Relaxed structures: amorphous Si93Zr7 oxynitride with 76% N

A learned potential made each cell by melting and quenching, and DFT then relaxed it at 0 K.

A cell of the glass, with its volume free (N44O14Si37Zr3), relaxed in r2SCAN+rVV10:
98
Lattice="10.4587 0 0 0 10.4587 0 0 0 10.4587" pbc="T T T"
O 0.803 7.087 0.005
Si 10.04 3.84 0.095
N 9.235 2.291 0.184
N 3.095 9.582 0.234
Si 2.297 2.823 0.285
N 0.128 9.701 0.267
O 7.142 5.373 0.367
N 5.955 9.314 0.415
Si 9.942 8.063 0.485
Si 1.131 5.538 0.716
Si 1.734 10.354 0.78
Si 6.242 4.192 1.105
Si 4.053 6.613 1.282
N 4.811 5.013 1.496
N 10.297 4.675 1.554
N 2.51 5.853 1.617
N 2.555 2.98 1.94
N 9.681 7.494 2.027
Si 3.37 4.472 2.226
Si 5.675 8.924 2.176
O 1.583 0.49 2.315
N 4.407 7.81 2.444
O 6.73 3.639 2.563
N 7.056 8.324 3.069
N 1.578 8.519 3.078
Si 9.787 4.814 3.161
Si 8.4 7.328 3.183
N 8.261 5.651 3.394
Si 0.386 7.398 3.359
Si 0.981 10.027 3.559
N 5.34 10.047 3.557
Si 2.47 2.697 3.663
N 0.657 5.724 3.807
N 9.923 0.308 3.88
O 3.481 1.496 3.901
N 9.053 3.383 3.854
Si 7.479 4.215 3.931
N 3.206 4.284 3.922
Si 9.872 2.007 4.423
N 9.544 7.853 4.413
Zr 3.534 8.502 4.402
Si 6.428 9.044 4.544
Si 4.812 0.914 4.643
Si 2.147 5.409 4.632
N 1.041 2.594 4.691
N 5.919 2.119 4.996
O 1.7 9.935 5.128
N 2.588 6.918 5.299
O 7.573 9.849 5.318
Si 9.111 10.277 5.368
N 6.709 4.602 5.54
N 5.42 8.213 5.605
N 4.212 0.046 5.943
N 9.133 1.447 5.884
O 7.82 7.166 6.102
Si 9.408 7.602 6.088
Si 5.833 3.235 6.156
N 1.866 4.759 6.196
Si 1.021 3.325 6.312
N 9.921 9.257 6.524
Si 6.907 5.926 6.683
Si 1.153 9.538 6.657
Si 1.66 6.454 6.812
N 10.307 6.404 6.927
N 9.913 3.613 7.077
O 1.684 8.122 7.241
Si 5.546 8.161 7.315
Si 9.182 2.085 7.42
Si 3.877 0 7.528
N 1.933 2.575 7.527
O 5.586 6.52 7.474
N 5.091 3.36 7.662
Si 9.512 5.122 7.786
N 2.117 10.385 7.825
N 7.829 5.489 8.019
Zr 3.085 4.212 8.165
O 6.818 8.849 8.228
O 7.782 2.199 8.273
N 2.436 6.11 8.307
N 4.292 8.892 8.292
N 10.168 1.075 8.405
Si 1.397 1.305 8.448
N 4.754 0.778 8.89
Si 5.035 2.465 9.17
Zr 2.575 7.899 9.2
N 9.554 5.117 9.548
Si 8.084 6.008 9.659
Si 7.322 9.091 9.767
Si 7.711 1.968 9.904
N 3.673 3.135 9.864
Si 4.573 9.801 9.9
O 8.098 0.209 9.97
N 8.448 7.78 10.042
Si 9.955 0.753 10.079
N 1.287 4.074 10.121
N 1.459 1.354 10.249
O 4.131 7.066 10.209
N 6.304 2.764 10.408

A cell of the glass, with its volume free (N44O14Si37Zr3), relaxed in r2SCAN+rVV10:
98
Lattice="10.4908 0 0 0 10.4908 0 0 0 10.4908" pbc="T T T"
N 0.513 1.483 0.026
N 5.91 10.156 0.216
O 10.252 6.752 0.273
N 3.008 0.888 0.381
N 8.253 0.9 0.727
N 5.06 5.301 0.671
O 1.033 9.408 0.762
Si 6.258 6.521 0.855
Si 8.967 7.589 0.853
O 2.284 4.535 0.958
Si 9.889 1.363 1.234
N 7.858 6.375 1.436
Si 3.634 5.238 1.611
Si 5.594 9.339 1.696
N 9.324 2.918 1.803
O 6.49 3.139 1.788
Si 7.769 2.159 1.86
N 5.639 7.643 1.968
N 3.923 9.546 1.995
Si 3.405 0.651 2.1
N 2.945 6.67 2.165
N 9.462 8.332 2.303
Si 0.422 9.213 2.316
O 4.745 1.498 2.488
N 10.373 0.4 2.664
N 3.869 4.035 2.826
N 0.083 5.546 2.822
Si 3.262 8.207 2.845
Si 5.232 3.013 2.862
Si 10.078 3.915 3.015
Si 1.508 6.451 3.173
N 6.535 9.549 3.187
N 1.525 8.282 3.291
N 2.394 0.768 3.431
Zr 8.836 6.64 3.363
N 7.778 1.52 3.532
N 0.975 3.021 3.487
Si 5.964 7.915 3.656
Si 0.798 1.289 3.807
Si 2.488 3.843 3.927
Si 7.557 10.467 4.056
N 4.374 8.169 4.219
N 8.816 3.985 4.272
N 5.952 3.194 4.431
N 2.21 5.499 4.469
N 7.034 7.096 4.601
Si 7.599 2.803 4.698
Si 2.732 1.128 5.075
N 3.226 2.796 5.068
N 9.447 6.475 5.436
O 8.048 9.969 5.513
N 1.047 0.973 5.557
Si 4.738 3.446 5.613
Si 9.248 4.821 5.743
Si 4.188 8.838 5.763
O 4.55 5.058 5.851
Si 3.114 5.915 5.904
N 3.571 10.484 5.949
Si 7.838 6.73 6.055
O 7.843 2.101 6.156
O 10.308 3.84 6.503
N 3.277 7.582 6.496
N 7.715 5.019 6.569
N 5.646 9.595 6.589
N 4.962 2.353 6.908
Si 4.837 0.578 6.982
N 2.243 4.987 7.038
Si 7.29 9.532 6.973
Si 0.942 0.939 7.346
Si 1.132 3.82 7.433
N 7.65 7.903 7.353
O 9.912 1.4 7.675
Si 8.342 1.733 7.683
N 1.96 2.327 7.845
Si 3.788 2.386 8.205
Si 7.575 4.632 8.224
N 7.592 0.233 8.276
Zr 2.482 8.308 8.336
O 8.073 3.095 8.548
N 0.935 6.996 8.494
N 1.424 10.202 8.498
N 4.336 0.792 8.586
Si 2.089 5.706 8.563
O 6.035 4.802 8.66
N 8.578 5.887 8.966
Si 7.699 7.415 9.003
N 0.757 4.521 9.065
N 3.522 6.275 9.112
Si 10.265 6.034 9.316
N 3.774 3.549 9.383
Si 4.639 5.055 9.492
O 6.291 7.139 9.789
O 3.663 8.977 9.773
Si 4.306 10.426 10.016
N 8.354 8.659 10.073
Si 7.566 10.26 10.067
Si 1.463 0.114 10.199
Zr 1.899 3.075 10.282

A cell of the glass, with its volume free (N44O14Si37Zr3), relaxed in r2SCAN+rVV10:
98
Lattice="10.3587 0 0 0 10.3587 0 0 0 10.3587" pbc="T T T"
Si 9.5 9.918 0
N 7.178 7.116 0.056
Si 4.813 0.071 0.415
Si 9.313 4.156 0.415
N 2.048 8.309 0.48
N 0.518 0.717 0.633
N 7.636 4.581 0.604
Zr 0.265 7.166 0.618
Si 3.963 4.856 0.877
Si 2.016 10.029 0.963
N 5.134 8.746 1.201
N 5.262 1.344 1.291
Si 7.665 6.159 1.368
O 9.316 9.029 1.387
N 10.146 3.78 1.888
N 4.384 6.126 1.971
N 9.192 6.239 2.038
Si 10.347 2.122 2.132
N 4.002 3.719 2.243
N 8.901 1.297 2.359
Zr 3.298 7.842 2.419
Si 4.893 2.257 2.566
N 1.315 6.587 2.595
N 2.313 9.928 2.611
Si 0.058 5.281 2.722
Si 6.049 8.794 2.65
Si 8.997 9.96 2.702
O 7.021 7.301 2.94
N 7.283 9.96 2.941
Si 4.259 5.066 3.325
Si 7.511 1.305 3.417
N 1.124 2.014 3.388
N 6.445 2.618 3.437
Si 1.406 0.35 3.813
O 4.122 1.469 3.817
N 4.808 8.587 3.785
N 10.257 9.792 3.839
N 0.589 4.887 4.323
Si 1.62 6.343 4.312
N 3.261 6.007 4.446
O 9.277 7.499 4.502
N 5.346 4.793 4.647
Si 7.671 7.4 4.551
Si 1.172 3.268 4.654
Si 6.397 3.476 4.949
N 8.141 1.128 5.056
Si 10.285 8.634 5.085
N 1.517 7.908 5.223
N 2.721 3.366 5.33
N 7.006 8.781 5.345
Si 5.276 8.557 5.395
O 7.321 6.176 5.484
N 1.885 0.274 5.585
Zr 3.975 1.569 5.712
N 7.976 3.841 5.683
Si 4.389 5.723 5.769
N 0.199 2.467 5.867
Si 8.851 2.405 6.005
Si 7.992 10.048 6.012
O 5.604 2.552 6.063
O 4.126 9.551 6.15
O 4.932 7.188 6.183
Si 2.477 9.068 6.211
N 9.626 9.366 6.522
Si 7.955 5.274 6.698
Si 1.233 1.47 6.792
Si 2.586 3.908 6.983
O 7.002 0.217 7.183
N 3.894 5.056 7.277
O 2.682 2.16 7.409
O 8.62 2.076 7.541
O 8.963 6.391 7.469
N 1.251 4.511 7.701
N 1.988 8.816 7.831
Si 0.294 9.408 7.988
N 0.602 0.798 8.23
N 7.049 5.203 8.191
N 6.955 8.154 8.272
Si 7.757 6.759 8.642
Si 7.038 9.789 8.587
Si 3.996 5.764 8.909
Si 8.17 1.95 9.067
N 4.26 7.489 9.152
O 6.75 2.681 9.258
Si 1.357 4.591 9.34
Si 2.957 8.673 9.349
N 10.073 8.67 9.391
N 5.652 9.862 9.444
N 8.237 0.302 9.533
Si 0.58 1.846 9.618
Si 6.591 4.272 9.57
Si 5.784 8.139 9.845
N 9.439 2.687 9.893
O 1.644 3.006 9.923
N 5.037 4.772 9.903
N 10.322 5.34 10.046
N 2.704 5.387 10.065
N 3.213 10.302 10.097

A cell of the glass, with its volume free (N44O14Si38Zr2), relaxed in r2SCAN+rVV10:
98
Lattice="10.4034 0 0 0 10.4034 0 0 0 10.4034" pbc="T T T"
Si 4.352 7.075 0.022
N 5.334 4.209 0.279
N 2.38 3.022 0.415
Si 8.967 9.34 0.6
O 1.394 0.488 0.68
O 1.284 7.001 0.794
N 7.69 8.159 0.784
Si 0.796 3.606 0.872
N 10.025 2.328 1.128
Si 3.72 9.019 1.413
Si 5.4 0.842 1.517
N 4.901 7.749 1.642
N 3.816 0.302 1.804
Si 5.724 3.799 1.868
O 7.357 4.206 2.034
Si 6.497 8.351 2.03
Si 2.107 0.266 2.133
N 1.107 4.62 2.233
N 9.374 9.832 2.218
N 6.379 10.056 2.249
O 5.763 2.22 2.261
Si 1.507 7.48 2.317
N 2.191 8.977 2.268
Si 9.891 1.255 2.533
N 4.355 4.304 2.89
Si 2.714 4.868 2.998
N 10.307 7.139 3.021
Si 10.365 5.452 3.179
N 2.684 6.564 3.206
N 1.115 1.116 3.268
N 8.539 1.946 3.391
Si 9.132 8.414 3.405
Si 7.981 3.574 3.453
N 7.401 7.782 3.463
Zr 7.48 0.185 3.961
O 6.567 3.898 4.242
N 9.277 4.641 4.155
O 2.208 4.29 4.411
Si 5.102 4.551 4.467
N 5.166 6.263 4.623
Si 3.666 7.144 4.561
N 3.979 8.829 4.72
N 9.034 9.291 4.814
Si 1.277 0.979 5.031
Si 6.667 7.058 4.976
N 6.013 0.452 5.378
N 1.369 9.712 5.557
N 10.143 1.19 5.788
Si 2.636 3.664 5.844
Si 9.258 5.475 5.777
O 0.111 6.451 5.825
N 4.35 3.881 5.868
N 7.617 5.88 5.87
Si 5.158 9.436 5.861
N 2.127 2.087 5.966
N 2.636 7.109 6.022
O 6.322 8.28 5.985
Si 2.755 8.861 6.005
Si 10.046 9.875 6.041
O 7.324 2.899 6.211
Si 6.741 1.383 6.664
Si 1.452 6.162 6.831
Si 7.446 4.391 6.855
N 1.655 4.485 6.956
Zr 0.314 2.635 7.105
N 3.974 9.408 7.168
N 8.005 0.645 7.323
N 9.186 4.476 7.272
Si 4.935 3.435 7.409
N 5.436 1.809 7.609
N 9.753 9.131 7.551
N 6.182 4.481 7.94
Si 8.389 9.866 8.333
N 0.981 6.808 8.405
O 1.711 9.315 8.443
Si 0.399 8.423 8.639
O 7.485 8.518 8.623
N 3.873 3.269 8.71
Si 3.272 9.562 8.729
N 0.525 1.811 8.985
Si 4.644 1.679 9.063
Si 9.216 4.623 9.122
N 3.251 0.776 9.207
O 8.622 3.096 9.394
Si 6.313 5.094 9.516
N 7.974 5.7 9.583
N 5.748 6.7 9.61
Si 7.329 7.352 9.725
N 8.689 0.249 9.935
Si 1.925 1.522 9.923
Si 9.471 1.775 9.939
Si 1.438 6.064 9.893
N 0.309 4.722 10.001
Si 3.625 4.089 10.134
N 3.16 5.739 10.135
O 10.039 8.465 10.088
N 3.668 8.608 10.096
O 5.596 1.208 10.316

A cell of the glass, with its volume free (N44O14Si37Zr3), relaxed in r2SCAN+rVV10:
98
Lattice="10.3887 0 0 0 10.3887 0 0 0 10.3887" pbc="T T T"
Zr 7.157 9.25 0.192
O 3.615 3.796 0.444
Si 10.009 3.865 0.495
Si 5.231 3.879 0.558
N 2.63 6.631 0.6
O 7.905 7.484 0.61
N 7.84 1.144 0.664
N 5.457 5.664 0.694
Si 9.284 6.768 0.911
O 5.623 10.118 0.947
N 9.29 5.129 1.364
N 3.099 9.759 1.42
Si 2.796 1.039 1.455
Si 3.979 6.51 1.526
O 0.029 2.787 1.661
O 0.255 9.267 1.709
O 4.09 1.784 2.049
N 6.037 3.601 2.049
O 4.878 7.759 2.014
Si 7.696 0.778 2.312
O 8.043 9.437 2.29
Si 1.736 9.548 2.348
Si 5.961 5.27 2.473
N 9.61 7.184 2.558
N 1.575 0.877 2.679
Zr 4.892 9.626 2.653
Si 9.522 8.838 2.831
Si 0.178 1.777 2.963
Si 5.333 2.343 2.976
N 4.302 5.5 2.989
Si 9.069 5.628 3.014
N 6.29 0.998 3.222
N 9.049 1.052 3.296
N 7.321 5.859 3.381
O 2.227 8.412 3.482
O 2.011 4.224 3.927
Si 3.602 4.578 4.263
N 4.553 3.067 4.351
N 9.641 4.788 4.351
N 6.157 8.545 4.364
N 10.29 9.065 4.397
N 0.185 2.265 4.661
Si 6.935 7.097 4.667
Si 0.662 3.879 4.832
Si 1.346 8.19 4.828
Si 9.031 1.456 4.984
N 4.464 0.123 5.335
N 7.801 2.493 5.489
N 0.972 6.626 5.542
N 8.478 7.438 5.472
Si 4.371 1.931 5.637
Zr 7.847 4.609 5.561
N 6.214 5.938 5.694
N 3.53 5.424 5.835
Si 9.292 8.94 5.765
Si 5.529 9.183 5.771
N 2.755 1.662 6.119
N 8.763 0.082 6.161
N 2.041 9.04 6.163
Si 9.766 6.61 6.353
Si 3.092 10.376 6.418
N 1.221 4.041 6.481
Si 1.986 5.606 6.577
Si 4.847 6.253 6.639
N 4.62 7.965 6.749
Si 7.005 2.354 6.964
N 5.277 2.507 6.964
Si 1.908 2.638 7.194
N 9.227 5.294 7.178
N 10.149 8.097 7.246
N 6.301 9.717 7.236
N 7.132 3.967 7.525
Si 1.57 8.246 7.615
Si 7.839 10.31 7.677
O 1.169 1.412 8.029
Si 5.496 3.814 8.127
N 1.918 6.562 8.096
N 3.516 10.097 8.143
Si 4.955 8.941 8.157
N 7.633 1.471 8.261
O 2.904 3.331 8.346
N 4.988 5.487 8.25
Si 8.323 4.712 8.487
Si 9.956 8.6 8.94
Si 2.077 0.365 9.009
N 1.156 9.27 8.986
N 8.53 9.405 8.953
O 7.482 5.904 9.211
N 5.646 8.061 9.422
Si 5.925 6.389 9.48
N 5.972 3.116 9.668
N 8.843 3.506 9.653
Si 7.594 2.245 9.816
Si 1.659 6.086 9.811
Si 2.408 3.25 9.912
O 10.272 7.127 9.948
N 1.096 4.404 10.058
N 2.279 1.554 10.294

A cell of the glass, with its volume free (N44O14Si37Zr3), relaxed in r2SCAN+rVV10:
98
Lattice="10.4195 0 0 0 10.4195 0 0 0 10.4195" pbc="T T T"
N 1.102 9.836 0.03
N 3.674 0.881 0.445
O 10.1 3.785 0.489
Si 6.867 5.55 0.539
Si 5.39 0.683 0.586
N 5.864 2.376 0.703
Si 8.649 3.122 0.698
N 8.29 8.568 0.712
Si 2.331 0.002 1.057
N 9.126 1.516 1.222
Si 2.275 5.103 1.215
O 3.079 3.672 1.282
O 1.292 7.546 1.323
N 7.519 4.255 1.477
N 6.271 6.867 1.522
Si 3.247 2.127 1.617
N 3.472 6.352 1.644
Si 6.998 8.545 1.875
O 3.068 9.234 1.935
N 6.115 10.143 1.879
N 1.695 1.339 1.995
Si 6.165 3.324 2.187
Si 2.602 7.724 2.273
Si 10.407 1.434 2.428
N 1.118 5.13 2.513
Si 4.95 6.195 2.475
N 4.448 1.873 2.807
N 5.265 4.572 3.059
Si 5.841 0.9 3.21
N 6.972 2.23 3.208
O 10.231 0.117 3.45
N 9.889 2.81 3.366
O 10.006 7.472 3.494
N 7.432 8.599 3.57
Si 0.722 3.943 3.739
Si 0.778 6.365 3.724
N 4.885 7.226 3.887
N 2.133 7.456 3.884
Si 8.354 2.556 4.125
N 1.975 3.107 4.496
Si 8.82 7.935 4.45
Zr 3.337 1.598 4.604
Si 6.419 7.535 4.56
N 5.456 0.381 4.738
Si 4.761 4.518 4.758
N 0.373 5.203 4.912
N 7.857 6.596 4.907
Si 3.428 7.071 4.931
Si 9.783 0.231 5.025
O 8.429 1.145 4.958
N 3.38 5.4 5.149
O 2.401 10.331 5.083
O 8.152 3.77 5.168
O 4.713 3.055 5.557
O 5.944 5.22 5.617
Si 6.566 10.046 5.632
Si 7.567 5.15 5.701
N 9.19 9.148 5.713
N 6.176 8.412 5.993
O 0.326 0.981 6.086
Zr 1.857 4.48 6.216
N 3.464 7.96 6.436
Si 1.864 0.473 6.512
N 2.905 1.807 6.807
N 7.252 0.152 7.088
Si 4.18 2.8 7.232
Si 4.944 8.288 7.156
N 1.44 6.5 7.335
N 7.754 5.28 7.38
Si 8.6 9.489 7.407
Si 2.159 8.038 7.603
N 3.735 4.36 7.75
N 1.616 9.733 7.723
O 4.82 9.78 7.824
Si 5.967 0.502 8.177
N 5.461 2.186 8.217
Si 7.151 6.673 8.187
N 5.422 6.904 8.178
N 8.081 8.079 8.26
N 10.284 4.476 8.379
Si 8.615 4.527 8.632
Si 4.703 5.383 8.577
N 9.5 10.258 8.654
Si 0.805 5.91 8.788
Si 0.739 0.308 8.971
N 1.006 1.938 9.203
O 2.559 7.856 9.266
N 7.942 3.159 9.446
Si 6.176 3.059 9.583
Si 0.717 3.499 9.631
N 0.006 7.268 9.558
N 6.416 0.187 9.742
N 7.973 6.049 9.72
N 5.662 4.749 9.82
Si 8.808 7.612 9.812
N 1.727 4.98 9.976
Si 1.26 8.157 10.252
Zr 8.378 0.103 10.369
